Relaxed surfaces of Gd2CaAl4SiO12 (I41/acd)

Miller indices refer to the conventional cell with roughly a = 12.0 Å, c = 12.0 Å. A slab's termination, or an adsorbate's site, needn't be the most stable one. Unless it was free, the lattice is the bulk crystal's, which may come from another functional.

A (100) slab (32 Al, 8 Ca, 16 Gd, 96 O and 8 Si atoms), relaxed in r2SCAN with the first 68 atoms held:
160
Lattice="11.9166 0 0 0 12.0993 0 0 0 27.5342" pbc="T T F"
O 4.732 2.635 11.669
O 10.691 3.414 11.669
O 7.184 8.685 11.669
O 1.226 9.464 11.669
O 2.413 1.237 11.9
O 8.371 4.813 11.9
O 9.504 7.286 11.9
O 3.545 10.863 11.9
Al 5.958 1.495 12.245
Gd 0 1.55 12.245
Al 2.979 3.025 12.245
Al 8.937 3.025 12.245
Gd 5.958 4.5 12.245
Al 0 4.555 12.245
Al 5.958 7.545 12.245
Gd 0 7.6 12.245
Al 2.979 9.074 12.245
Al 8.937 9.074 12.245
Gd 5.958 10.549 12.245
Al 0 10.604 12.245
O 9.504 1.237 12.589
O 3.545 4.813 12.589
O 2.413 7.286 12.589
O 8.371 10.863 12.589
O 7.184 2.635 12.82
O 1.226 3.414 12.82
O 4.732 8.685 12.82
O 10.691 9.464 12.82
O 5.392 0.345 13.481
O 11.35 5.705 13.481
O 6.524 6.395 13.481
O 0.566 11.754 13.481
Al 8.937 0 13.74
Al 2.979 6.05 13.74
Gd 2.979 0 13.795
Gd 8.937 6.05 13.795
O 3.466 2.454 14.097
O 9.424 3.595 14.097
O 8.451 8.504 14.097
O 2.493 9.645 14.097
O 11.43 1.853 14.699
O 5.472 4.197 14.699
O 0.486 7.903 14.699
O 6.445 10.246 14.699
O 7.712 0.576 14.88
O 1.753 5.474 14.88
O 4.205 6.625 14.88
O 10.163 11.523 14.88
Al 0 0 15.269
Al 5.958 0 15.269
Ca 1.49 3.025 15.269
Si 4.469 3.025 15.269
Ca 7.448 3.025 15.269
Si 10.427 3.025 15.269
Al 0 6.05 15.269
Al 5.958 6.05 15.269
Si 1.49 9.074 15.269
Ca 4.469 9.074 15.269
Si 7.448 9.074 15.269
Ca 10.427 9.074 15.269
O 1.753 0.576 15.659
O 7.712 5.474 15.659
O 10.163 6.625 15.659
O 4.205 11.523 15.659
O 5.472 1.853 15.84
O 11.43 4.197 15.84
O 6.445 7.903 15.84
O 0.486 10.246 15.84
Gd 9.076 6.264 7.816
Al 7.927 0.806 8.008
O 2.43 2.498 7.984
O 3.551 9.493 8.042
O 8.57 4.083 8.138
O 9.472 8.448 8.115
O 6.844 2.133 8.268
O 7.074 11.493 8.397
O 9.522 0.878 8.545
O 11.287 10.51 8.659
O 0.359 4.137 8.776
O 5.572 7.784 8.778
O 4.337 5.285 8.92
O 1.498 6.767 8.871
Si 1.46 2.939 9.127
Ca 4.327 2.957 9.052
Ca 1.576 9.099 9.089
Ca 10.41 3.012 9.205
Si 7.57 3.311 9.179
Si 4.439 8.92 9.19
Si 10.408 9.244 9.238
Ca 7.412 8.988 9.256
Al 0.176 5.825 9.394
Al 5.819 6.066 9.405
Al 0.164 11.936 9.444
O 10.261 5.721 9.511
O 7.743 6.536 9.474
Al 5.698 11.804 9.478
O 4.265 0.606 9.616
O 0.346 1.684 9.594
O 1.758 11.41 9.682
O 6.459 4.267 9.809
O 11.387 8.197 9.947
O 5.456 10.097 9.904
O 9.276 9.807 10.34
O 8.447 2.576 10.374
O 2.38 3.487 10.398
O 3.468 8.407 10.422
Gd 2.962 6.043 10.454
Al 2.991 0 10.668
Gd 8.953 0.017 10.703
Al 8.957 6.061 10.755
O 6.583 0.329 10.972
O 11.248 11.769 11.043
O 0.577 5.68 11.087
O 5.418 6.394 11.089
O 9.392 2.516 16.418
O 3.448 3.593 16.39
O 2.51 8.506 16.391
O 8.482 9.583 16.419
Gd 2.979 6.05 16.693
Al 2.979 0 16.756
Gd 8.937 -0.001 16.931
Al 8.938 6.05 16.911
O 11.379 0.369 17.086
O 5.359 5.676 17.125
O 0.599 6.422 17.126
O 6.496 11.731 17.087
O 1.221 2.678 17.824
O 4.737 9.421 17.826
O 3.389 1.225 17.952
O 9.638 4.81 17.953
O 8.238 7.289 17.953
O 2.57 10.874 17.952
Al 3.018 3.03 18.057
Al 2.941 9.069 18.057
Al 8.994 3.101 18.192
Al 8.881 8.998 18.192
O 7.12 3.744 18.334
O 10.756 8.355 18.334
Gd 6.067 1.544 18.36
O 8.231 1.469 18.446
Al 11.914 1.493 18.375
Gd 11.894 4.545 18.357
Gd 5.982 7.555 18.356
Al 5.961 10.606 18.375
O 9.644 10.631 18.446
Gd 11.809 10.555 18.358
O 2.544 4.693 18.535
O 3.414 7.406 18.535
Al 5.567 4.586 18.61
Al 0.392 7.513 18.61
O 10.691 2.653 18.882
O 4.587 3.15 18.922
O 1.372 8.949 18.923
O 7.184 9.446 18.882
O 0.779 0.349 19.502
O 5.18 11.751 19.502
Al 2.98 6.049 19.561
Gd 2.979 -0.001 19.693
O 4.84 5.766 19.784
O 1.119 6.332 19.784

A (110) slab (32 Al, 8 Ca, 16 Gd, 96 O and 8 Si atoms), relaxed in r2SCAN:
160
Lattice="10.4258 0 0 -3.6155 9.7788 0 0 0 32.4909" pbc="T T F"
O 5.829 7.306 7.595
O 0.184 3.654 7.722
O 7.316 4.69 8.027
Al -1.31 4.512 8.108
O 6.571 1.717 8.276
Al 5.772 5.834 8.38
Gd 1.273 1.932 8.465
O 4.869 4.286 8.485
O -0.82 6.093 8.582
Al 6.342 3.337 8.732
O 9.549 1.359 8.81
Gd -0.632 8.166 8.887
O 2.899 8.633 8.884
Ca 5.364 8.891 8.901
O 4.149 0.299 9.227
Al 5.918 0.481 9.228
O -2.362 9.561 9.193
O 2.885 5.927 9.567
O 8.924 3.838 9.772
Ca 0.785 5.049 10.041
Si 2.615 7.445 9.991
Si 9.391 2.323 10.085
O 5.734 6.272 10.241
O 0.566 2.63 10.446
O 1 7.439 10.387
O 6.381 3.523 10.523
Gd 4.203 4.372 10.722
O 3.101 2.239 10.805
Gd 7.774 5.538 10.893
O -1.573 7.763 10.923
Al -2.637 9.175 10.913
Al 4.053 0.801 10.957
O 5.868 0.945 11.041
O 8.473 1.719 11.243
O 3.54 7.958 11.223
O 6.112 8.796 11.22
O 2.117 4.358 11.88
O -0.536 5.587 11.898
Al 5.162 7.352 11.944
Al 1.687 2.537 12.005
Al 6.881 2.484 11.97
Al -0.091 7.41 12.049
O 1.273 0.656 12.112
O 0.263 9.299 12.17
O 7.81 4.021 12.642
O 4.293 5.805 12.581
O 6.833 6.779 12.844
O 5.222 2.967 12.852
Gd 2.477 9.226 12.945
Gd 9.545 0.575 13
O 0.116 2.883 13.027
O 1.495 7.009 13.015
Al -0.927 4.326 13.078
Al 2.585 5.569 13.053
O 7.349 1.397 13.484
O 4.645 8.41 13.485
O 2.722 2.358 13.671
O -1.117 7.502 13.698
Si 4.306 2.462 14.11
Ca 6.013 4.901 14.057
Si -2.704 7.361 14.108
Ca 2.589 0.043 14.165
O -3.149 8.876 14.546
O 4.721 0.946 14.57
O 2.269 5.053 14.734
O -0.638 4.822 14.761
O 9.491 1.346 15.202
Al 7.783 1.849 15.154
Gd 0.836 3.078 15.212
Gd 0.776 6.773 15.226
Al 4.226 7.993 15.156
O 2.52 8.504 15.192
O 4.541 3.548 15.321
O 7.488 6.288 15.328
O 4.518 6.291 15.544
O 7.518 3.553 15.56
O 1.548 1.086 16.108
O 0.035 8.759 16.113
Al 5.202 0.038 16.232
Al 3.414 4.922 16.235
Al -0.011 0.038 16.259
Al -1.799 4.922 16.256
O 6.761 1.086 16.383
O 5.248 8.759 16.378
O 2.305 3.553 16.931
O -0.695 6.291 16.947
O -0.672 3.548 17.17
O 2.275 6.288 17.163
O 4.278 1.346 17.289
Al 2.57 1.849 17.337
Gd 6.049 3.078 17.279
Gd 5.989 6.773 17.265
Al -0.987 7.993 17.335
O -2.692 8.504 17.299
O 4.574 4.822 17.73
O 7.482 5.053 17.757
O 9.934 0.946 17.921
O 2.064 8.876 17.945
Ca 7.802 0.043 18.326
Si -0.907 2.462 18.381
Ca 0.801 4.901 18.433
Si 2.509 7.361 18.383
O 7.935 2.358 18.82
O 4.096 7.502 18.793
O 2.137 1.397 19.007
O -0.568 8.41 19.006
Al 4.286 4.326 19.413
Al 7.798 5.569 19.438
Gd 4.333 0.575 19.491
O 5.329 2.883 19.464
O 6.708 7.009 19.476
Gd -2.736 9.226 19.546
O 0.01 2.967 19.639
O 1.62 6.779 19.646
O 2.597 4.021 19.849
O -0.92 5.805 19.91
O 5.476 9.299 20.321
O 6.486 0.656 20.379
Al 5.122 7.41 20.442
Al 1.668 2.484 20.521
Al 6.9 2.537 20.485
Al -0.051 7.352 20.547
O 7.33 4.358 20.611
O 4.677 5.587 20.593
O 3.26 1.719 21.248
O -1.673 7.958 21.268
O 0.899 8.796 21.271
O 0.655 0.945 21.45
Al 9.266 0.801 21.534
Gd 2.562 5.538 21.598
O 3.64 7.763 21.568
Al 2.576 9.175 21.578
O 8.314 2.239 21.686
Gd -1.01 4.372 21.769
O 5.779 2.63 22.045
O 1.168 3.523 21.968
O 6.213 7.439 22.104
O 0.522 6.272 22.25
Si 4.178 2.323 22.406
Ca 5.998 5.049 22.45
Si -2.598 7.445 22.5
O 3.711 3.838 22.719
O 8.098 5.927 22.924
O 9.362 0.299 23.264
Al 0.705 0.481 23.263
O 2.851 9.561 23.298
Gd 4.581 8.166 23.604
O -2.314 8.633 23.607
Ca 0.151 8.891 23.59
O 4.336 1.359 23.681
Al 1.129 3.337 23.759
O 4.392 6.093 23.909
Gd 6.486 1.932 24.026
O -0.344 4.286 24.006
Al 0.56 5.834 24.111
O 1.358 1.717 24.215
Al 3.903 4.512 24.383
O 2.103 4.69 24.464
O 5.397 3.654 24.769
O 0.616 7.306 24.896

A (100) slab (32 Al, 8 Ca, 16 Gd, 96 O and 8 Si atoms, net moment 2 μB), relaxed in r2SCAN with the first 68 atoms held:
160
Lattice="11.9166 0 0 0 12.0993 0 0 0 28.3709" pbc="T T F"
Gd 8.937 0 11.845
Gd 2.979 6.05 11.845
Al 2.979 0 11.9
Al 8.937 6.05 11.9
O 11.35 0.345 12.158
O 5.392 5.705 12.158
O 0.566 6.395 12.158
O 6.524 11.754 12.158
O 1.226 2.635 12.819
O 7.184 3.414 12.819
O 10.691 8.685 12.819
O 4.732 9.464 12.819
O 3.545 1.237 13.05
O 9.504 4.813 13.05
O 8.371 7.286 13.05
O 2.413 10.863 13.05
Al 0 1.495 13.395
Gd 5.958 1.55 13.395
Al 2.979 3.025 13.395
Al 8.937 3.025 13.395
Gd 0 4.5 13.395
Al 5.958 4.555 13.395
Al 0 7.545 13.395
Gd 5.958 7.6 13.395
Al 2.979 9.074 13.395
Al 8.937 9.074 13.395
Gd 0 10.549 13.395
Al 5.958 10.604 13.395
O 8.371 1.237 13.74
O 2.413 4.813 13.74
O 3.545 7.286 13.74
O 9.504 10.863 13.74
O 10.691 2.635 13.971
O 4.732 3.414 13.971
O 1.226 8.685 13.971
O 7.184 9.464 13.971
O 0.566 0.345 14.631
O 6.524 5.705 14.631
O 11.35 6.395 14.631
O 5.392 11.754 14.631
Gd 2.979 0 14.945
Al 8.937 0 14.89
Al 2.979 6.05 14.89
Gd 8.937 6.05 14.945
O 2.493 2.454 15.248
O 8.451 3.595 15.248
O 9.424 8.504 15.248
O 3.466 9.645 15.248
O 6.445 1.853 15.849
O 0.486 4.197 15.849
O 5.472 7.903 15.849
O 11.43 10.246 15.849
O 10.163 0.576 16.03
O 4.205 5.474 16.03
O 1.753 6.625 16.03
O 7.712 11.523 16.03
Al 0 0 16.42
Al 5.958 0 16.42
Si 1.49 3.025 16.42
Ca 4.469 3.025 16.42
Si 7.448 3.025 16.42
Ca 10.427 3.025 16.42
Al 0 6.05 16.42
Al 5.958 6.05 16.42
Ca 1.49 9.074 16.42
Si 4.469 9.074 16.42
Ca 7.448 9.074 16.42
Si 10.427 9.074 16.42
O 8.667 1.575 8.019
O 2.709 4.475 8.019
O 3.249 7.624 8.019
O 9.208 10.524 8.019
Al 8.937 0 8.64
Al 2.979 6.05 8.64
Gd 2.979 0 8.937
Gd 8.937 6.05 8.936
O 3.719 2.068 9.286
O 9.678 3.983 9.285
O 8.196 8.117 9.285
O 2.24 10.031 9.286
Ca 7.678 2.623 9.674
Ca 1.72 3.427 9.672
Ca 4.238 8.672 9.672
Ca 10.197 9.477 9.674
O 11.635 2.018 9.846
O 5.676 4.032 9.846
O 0.282 8.067 9.846
O 6.24 10.081 9.846
O 7.627 0.256 9.943
O 1.669 5.793 9.944
O 4.289 6.306 9.944
O 10.248 11.843 9.943
Si 4.622 2.885 10.385
Si 10.58 3.165 10.384
Si 7.295 8.934 10.384
Si 1.337 9.214 10.385
Al 11.838 0.302 10.496
Al 5.88 5.748 10.496
Al 0.078 6.351 10.496
Al 6.037 11.797 10.496
O 1.746 0.468 10.643
O 7.704 5.581 10.643
O 10.171 6.518 10.643
O 4.213 11.631 10.643
O 5.637 1.751 11.016
O 11.595 4.3 11.017
O 6.28 7.799 11.017
O 0.321 10.349 11.016
O 9.485 2.485 11.47
O 3.527 3.566 11.471
O 2.431 8.533 11.471
O 8.39 9.614 11.47
O 4.216 0.624 16.839
O 1.742 11.475 16.839
O 10.188 5.447 16.854
O 7.687 6.652 16.854
O 0.501 1.873 17.033
O 6.453 4.181 17.032
O 11.422 7.919 17.032
O 5.457 10.227 17.033
O 8.518 2.426 17.565
O 2.567 3.632 17.565
O 3.391 8.467 17.565
O 9.357 9.673 17.565
Gd 2.979 6.05 17.821
Al 2.979 0 17.944
Gd 8.937 0 17.867
Al 8.937 6.05 17.962
O 6.55 0.381 18.244
O 11.324 11.718 18.244
O 0.657 5.701 18.256
O 5.301 6.398 18.256
O 2.395 1.211 19.009
O 8.408 4.806 19.02
O 9.467 7.293 19.02
O 3.563 10.889 19.009
Al 2.926 2.821 19.194
Al 8.915 3.164 19.221
Al 8.96 8.935 19.221
Al 3.032 9.278 19.194
O 4.705 2.857 19.269
O 10.713 3.267 19.271
O 7.162 8.832 19.271
O 1.254 9.243 19.269
Gd 0.256 1.373 19.62
Al 6.062 1.546 19.618
Al 0.137 4.524 19.63
Gd 6.279 4.652 19.598
Gd 11.596 7.447 19.598
Al 5.821 7.576 19.63
Al 11.813 10.553 19.618
Gd 5.703 10.727 19.62
O 7.421 2.609 19.997
O 1.527 3.492 20.002
O 4.432 8.608 20.002
O 10.454 9.49 19.997
O 5.6 0.357 20.741
O 0.359 11.742 20.741
O 11.648 5.736 20.754
O 6.227 6.364 20.754

A (101) slab (32 Al, 8 Ca, 16 Gd, 96 O and 8 Si atoms), relaxed in r2SCAN with the first 80 atoms held:
160
Lattice="10.4258 0 0 3.4051 9.8541 0 0 0 32.2588" pbc="T T F"
O 9.509 1.622 11.935
O 1.667 0.764 12.04
O 10.671 4.367 12.033
O 7.002 0.574 12.142
Si 7.925 1.932 12.249
Al 4.43 3.157 12.237
O 5.458 4.596 12.164
Ca 4.414 6.859 12.249
Gd 11.378 8.106 12.276
O 13.494 8.907 12.711
O 7.935 5.23 12.846
O 2.274 6.035 12.835
O 7.829 9.771 12.841
Al 2.728 0.108 13.311
Gd 0.961 2.588 13.311
Al 9.643 5.035 13.311
Gd 7.876 7.515 13.311
O 7.7 2.473 13.787
O 10.017 6.713 13.775
O 5.76 8.296 13.78
O 4.726 2.66 13.911
Gd 6.174 4.399 14.346
Ca 6.222 0.719 14.372
Si 2.712 5.646 14.372
Al 13.121 9.348 14.384
O 4.296 6.074 14.48
O 11.425 8.847 14.458
O 2.454 1.325 14.582
O 9.938 3.845 14.588
O 2.487 4.047 14.686
O 9.99 1.207 14.788
O 6.879 6.42 15.272
Al 3.616 2.576 15.433
Al 8.828 2.576 15.433
Al 5.318 7.503 15.433
Al 10.531 7.503 15.433
O 8.847 8.578 15.379
O 12.215 6.428 15.487
O 3.757 8.586 15.595
O 7.667 3.944 16.079
O 4.744 1.105 16.18
O 7.718 1.307 16.278
O 4.777 3.827 16.285
O 9.637 6.159 16.409
O 6.34 8.932 16.387
Gd 1.057 0.753 16.521
Ca 11.435 4.433 16.495
Al 7.941 5.658 16.482
Si 7.925 9.36 16.495
O 2.506 2.492 16.956
O 9.957 2.679 17.08
O 4.876 6.71 17.086
O 11.045 8.293 17.091
Al 8.013 0.117 17.556
Gd 6.27 2.564 17.556
Al 4.503 5.044 17.556
Gd 2.76 7.491 17.556
O 2.807 5.235 18.025
O 8.362 8.971 18.032
O 13.127 9.776 18.02
O 7.568 6.099 18.156
Al 2.801 1.995 18.629
Si 9.732 3.22 18.617
Gd 9.684 6.9 18.591
Ca 6.222 8.147 18.617
O 1.773 0.556 18.703
O 10.655 4.578 18.725
O 6.985 0.784 18.833
O 5.565 4.388 18.827
O 8.148 3.53 18.931
O 4.509 1.694 19.033
O 11.825 6.906 19.517
O 4.082 8.061 19.624
Al 0.21 0.15 19.678
Al 5.423 0.15 19.678
O 10.17 2.093 19.732
Al 1.913 5.077 19.678
Al 7.126 5.077 19.678
O 2.427 3.247 19.84
O 9.743 8.46 20.324
O 11.874 5.868 7.368
O 9.634 4.344 7.831
O 4.278 6.138 7.908
O 2.393 0.497 8.033
O 13.048 9.365 7.965
Si 11.115 4.767 8.134
Gd 7.77 5.728 8.132
Ca 8.009 9.222 8.076
O 9.271 7.291 8.425
Al 0.812 0.032 8.55
O 6.627 7.555 8.587
O 8.234 1.931 8.719
O 4.173 3.2 8.744
Gd 2.652 7.18 8.739
Al 8.296 0.231 9.051
Al 4.44 4.916 9.091
O 6.397 0.159 9.37
Gd 6.216 2.449 9.367
O 11.742 3.998 9.402
O 6.204 4.765 9.531
O 0.463 1.229 9.789
Gd 2.702 1.895 9.868
Ca 9.608 3.157 10.028
Si 6.211 8.126 10.03
O 4.607 8.577 9.999
Al 9.618 6.895 10.095
O 8.549 5.474 10.225
O 7.175 9.455 10.24
O 3.39 5.64 10.376
O 11.309 6.49 10.446
O 12.37 9.217 10.448
O 4.846 1.852 11.08
Al 5.339 0.04 11.212
O 7.498 3.105 11.201
Al 1.841 5.01 11.207
Al 7.028 5.031 11.211
O 6.469 7.025 11.234
Al 10.468 0.166 11.268
O 9.256 8.099 11.356
O 2.724 3.435 11.783
O 6.064 6.592 20.376
O 8.656 5.826 20.49
O 7.258 9.294 20.491
O 3.556 5.519 20.592
Ca 8.022 1.918 20.7
Gd 4.607 3.32 20.72
Si 4.471 6.866 20.653
Al 11.498 8.224 20.672
O 12.515 9.625 20.7
O 6.699 4.128 21.249
O 5.846 1.165 21.343
O 1.095 0.418 21.355
O 11.438 4.96 21.375
Al 2.81 0.206 21.683
Al 9.707 5.091 21.693
Gd 7.729 7.502 21.848
Gd 1.069 2.693 22.048
O 3.279 1.836 22.08
O 9.288 3.454 22.088
O 4.202 7.389 22.144
O 11.808 7.772 22.453
Si 6.095 0.835 22.95
O 4.702 4.132 22.97
Al 6.437 4.547 23.03
Ca 2.759 5.627 22.96
O 9.463 6.29 22.994
O 6.299 8.914 22.994
Gd 13.439 9.465 23.024
O 7.715 1.097 23.102
Al 10.31 7.716 23.217
O 9.292 9.059 23.23
O 6.422 6.297 23.346
Al 8.674 2.591 23.557
Al 3.815 2.715 23.56
Al 5.277 7.61 23.595
O 10.183 1.692 23.723
O 2.294 3.55 23.766
O 5.126 1.609 23.966
O 7.49 3.696 24.091
O 3.89 8.068 24.497

A (001) slab (32 Al, 8 Ca, 16 Gd, 96 O and 8 Si atoms, net moment 2 μB), relaxed in r2SCAN with the first 68 atoms held:
160
Lattice="12.0993 0 0 0 12.0993 0 0 0 27.2966" pbc="T T F"
O 1.788 0.345 11.593
O 10.311 5.705 11.593
O 4.261 6.395 11.593
O 7.838 11.754 11.593
O 11.529 1.853 11.672
O 0.571 4.197 11.672
O 6.62 7.903 11.672
O 5.479 10.246 11.672
Al 0 0 12.159
Al 6.05 0 12.159
Al 3.025 1.495 12.159
Gd 9.074 1.55 12.159
Gd 3.025 4.5 12.159
Al 9.074 4.555 12.159
Al 0 6.05 12.159
Al 6.05 6.05 12.159
Al 3.025 7.545 12.159
Gd 9.074 7.6 12.159
Gd 3.025 10.549 12.159
Al 9.074 10.604 12.159
O 6.62 1.853 12.645
O 5.479 4.197 12.645
O 11.529 7.903 12.645
O 0.571 10.246 12.645
O 4.261 0.345 12.725
O 7.838 5.705 12.725
O 1.788 6.395 12.725
O 10.311 11.754 12.725
O 2.449 2.635 13.385
O 9.65 3.414 13.385
O 3.601 8.685 13.385
O 8.499 9.464 13.385
Ca 0 3.025 13.648
Si 6.05 3.025 13.648
Si 0 9.074 13.648
Ca 6.05 9.074 13.648
O 0.39 0.576 13.912
O 11.71 5.474 13.912
O 5.66 6.625 13.912
O 6.439 11.523 13.912
O 8.73 1.237 14.572
O 3.37 4.813 14.572
O 9.419 7.286 14.572
O 2.68 10.863 14.572
O 4.878 2.454 14.652
O 7.222 3.595 14.652
O 1.172 8.504 14.652
O 10.927 9.645 14.652
Al 1.53 0 15.138
Gd 4.575 0 15.138
Al 7.579 0 15.138
Gd 10.625 0 15.138
Al 3.025 3.025 15.138
Al 9.074 3.025 15.138
Gd 1.475 6.05 15.138
Al 4.52 6.05 15.138
Gd 7.524 6.05 15.138
Al 10.57 6.05 15.138
Al 3.025 9.074 15.138
Al 9.074 9.074 15.138
O 10.927 2.454 15.624
O 1.172 3.595 15.624
O 7.222 8.504 15.624
O 4.878 9.645 15.624
O 2.68 1.237 15.704
O 9.419 4.813 15.704
O 3.37 7.286 15.704
O 8.73 10.863 15.704
O 5.637 1.43 7.621
O 6.462 4.619 7.621
Ca 0 3.025 7.764
O 11.718 0.77 7.995
Si 6.05 3.025 8.022
O 0.381 5.279 7.995
O 3.089 1.437 8.563
O 9.01 4.613 8.563
O 2.741 7.3 8.642
O 9.359 10.849 8.642
Al 4.531 0.49 8.874
O 7.379 2.547 8.873
O 4.72 3.503 8.873
Al 7.569 5.56 8.874
O 10.59 8.296 8.86
O 1.509 9.852 8.86
Al 1.511 6.071 9.085
Gd 10.635 6.161 9.063
O 8.294 7.173 9.112
O 3.805 10.976 9.112
Gd 1.464 11.987 9.063
Al 10.588 12.078 9.085
Gd 4.551 6.089 9.203
Al 3.071 9.082 9.243
Al 9.028 9.067 9.243
Gd 7.548 12.06 9.203
Al 3.02 2.996 9.413
Al 9.079 3.054 9.413
O 4.881 8.439 9.627
O 7.219 9.71 9.627
O 9.391 1.232 9.662
O 1.202 2.611 9.667
O 10.897 3.439 9.667
O 2.709 4.818 9.662
O 5.663 0.63 10.306
O 6.436 5.42 10.306
O 0.419 6.617 10.384
Ca 0 9.074 10.366
O 11.68 11.532 10.384
Si 6.05 9.074 10.592
Si 0 3.025 10.685
Ca 6.05 3.025 10.772
O 3.649 2.637 11.031
O 8.45 3.413 11.031
O 2.565 8.734 10.968
O 9.534 9.415 10.968
O 6.44 0.635 16.276
O 5.659 5.414 16.276
O 11.722 6.713 16.294
O 0.378 11.436 16.294
Ca 0 9.074 16.64
Si 6.05 9.074 16.62
Si 0 3.025 16.673
Ca 6.05 3.025 16.782
O 8.487 2.59 16.89
O 3.612 3.46 16.89
O 9.634 8.667 16.91
O 2.465 9.482 16.91
O 0.54 1.779 17.587
O 11.56 4.271 17.587
O 7.779 6.42 17.58
O 4.32 11.729 17.58
O 10.364 0.307 17.708
O 1.736 5.743 17.708
O 5.553 7.888 17.662
O 6.547 10.261 17.662
Al 6.142 0.017 17.901
Al 5.957 6.033 17.901
Al 12.006 6.068 17.942
Al 0.093 12.081 17.942
Gd 3.038 7.653 18.131
Gd 9.061 10.496 18.131
Al 9.037 1.465 18.203
Gd 2.877 1.681 18.238
Gd 9.222 4.369 18.238
Al 3.062 4.585 18.203
Al 9.065 7.524 18.192
Al 3.034 10.624 18.192
O 7.79 0.229 18.599
O 5.236 1.423 18.612
O 6.863 4.627 18.612
O 4.309 5.82 18.599
O 10.356 6.4 18.651
O 0.582 7.892 18.665
O 11.517 10.257 18.665
O 1.743 11.749 18.651
O 8.299 8.689 19.284
O 3.801 9.46 19.284
O 9.475 2.635 19.366
O 2.624 3.415 19.366
Ca 6.05 9.074 19.585
Si 0 9.074 19.702
